Relaxed structures: Pnma MoO3(100) on I-42d CuAlTe2(001)

5 cells of MoO3(100) on 2 of CuAlTe2(001), with [02-1] along [110]; the film is strained by +3.2% and −2.5% in the plane and −1.0% along its normal. The learned potential PET-MAD placed the film on the substrate, for up to three pairs of terminations. DFT then relaxed up to 6 Å on each side of the interface, with the rest of the substrate held and the rest of the film rigid, and the same atoms of each slab alone.

The strained slab of Pnma MoO3(100) alone (30 Mo and 90 O atoms), relaxed in r2SCAN+rVV10:
120
Lattice="6.0173 6.0173 0 -6.0173 6.0173 0 0 0 33.6" pbc="T T F"
O 1.969 3.085 7.048
O -1.646 4.291 7.048
O -5.254 5.493 7.047
O 3.171 6.696 7.048
O -0.444 7.901 7.047
Mo 1.851 3.115 8.707
Mo -1.759 4.318 8.707
Mo -5.37 5.522 8.707
Mo 3.055 6.725 8.707
Mo -0.555 7.928 8.707
O 0.216 3.725 8.973
O -3.395 4.927 8.967
O 5.03 6.133 8.968
O 1.419 7.334 8.971
O -2.192 8.539 8.965
O -2.141 2.487 9.18
O 2.671 4.895 9.181
O -0.936 6.097 9.18
O -4.551 7.302 9.18
O 0.266 9.708 9.18
O 2.076 3.095 11.071
O -1.528 4.296 11.069
O -5.143 5.501 11.07
O 3.282 6.705 11.07
O -0.325 7.907 11.07
O -0.267 1.889 11.277
O 0.936 5.496 11.277
O -2.675 6.7 11.279
O 2.139 9.105 11.277
O -1.471 10.313 11.279
Mo -1.939 2.377 11.542
Mo 2.874 4.784 11.542
Mo -0.736 5.987 11.542
Mo -4.347 7.191 11.542
Mo 0.467 9.598 11.542
O -2.046 2.423 13.206
O 2.768 4.83 13.206
O -0.842 6.034 13.206
O -4.453 7.237 13.206
O 0.361 9.644 13.206
O 0.358 3.624 13.781
O -3.252 4.827 13.781
O 5.172 6.031 13.781
O 1.562 7.234 13.781
O -2.049 8.438 13.781
Mo 0.46 3.595 15.45
Mo -3.15 4.798 15.45
Mo 5.274 6.002 15.45
Mo 1.664 7.205 15.45
Mo -1.947 8.409 15.45
O 2.095 3.012 15.715
O -1.515 4.215 15.715
O -5.126 5.419 15.715
O 3.299 6.622 15.715
O -0.312 7.826 15.715
O -0.353 1.838 15.925
O 0.851 5.448 15.925
O -2.76 6.651 15.925
O 2.054 9.058 15.925
O -1.556 10.262 15.925
O 0.234 3.659 17.798
O -3.376 4.863 17.798
O 5.048 6.066 17.798
O 1.438 7.27 17.798
O -2.173 8.473 17.798
O -2.219 2.48 18.012
O 2.595 4.887 18.012
O -1.015 6.09 18.012
O -4.626 7.294 18.012
O 0.188 9.701 18.012
Mo -0.58 1.911 18.272
Mo 4.234 4.318 18.272
Mo 0.624 5.521 18.272
Mo -2.987 6.725 18.272
Mo 1.827 9.132 18.272
O -0.47 1.882 19.942
O 0.734 5.492 19.942
O -2.876 6.696 19.942
O 1.937 9.103 19.942
O -1.673 10.306 19.942
O 1.938 3.078 20.523
O -1.672 4.282 20.523
O -5.283 5.485 20.523
O 3.142 6.689 20.523
O -0.469 7.892 20.523
Mo 1.833 3.111 22.19
Mo -1.778 4.315 22.19
Mo -5.388 5.518 22.19
Mo 3.036 6.722 22.19
Mo -0.574 7.925 22.19
O 0.178 3.657 22.456
O -3.432 4.861 22.456
O 4.992 6.064 22.456
O 1.381 7.268 22.456
O -2.229 8.471 22.456
O -2.183 2.441 22.658
O 2.631 4.848 22.658
O -0.979 6.052 22.658
O -4.59 7.255 22.658
O 0.224 9.662 22.658
O 2.029 3.039 24.558
O -1.581 4.243 24.558
O -5.191 5.446 24.558
O 3.233 6.65 24.558
O -0.378 7.853 24.558
O -0.333 1.808 24.779
O 0.87 5.418 24.779
O -2.74 6.622 24.779
O 2.074 9.028 24.779
O -1.537 10.232 24.779
Mo -1.979 2.405 25.04
Mo 2.835 4.812 25.04
Mo -0.775 6.015 25.04
Mo -4.386 7.218 25.04
Mo 0.428 9.625 25.04
O -2.091 2.439 26.699
O 2.723 4.846 26.699
O -0.887 6.049 26.699
O -4.498 7.253 26.699
O 0.316 9.66 26.699
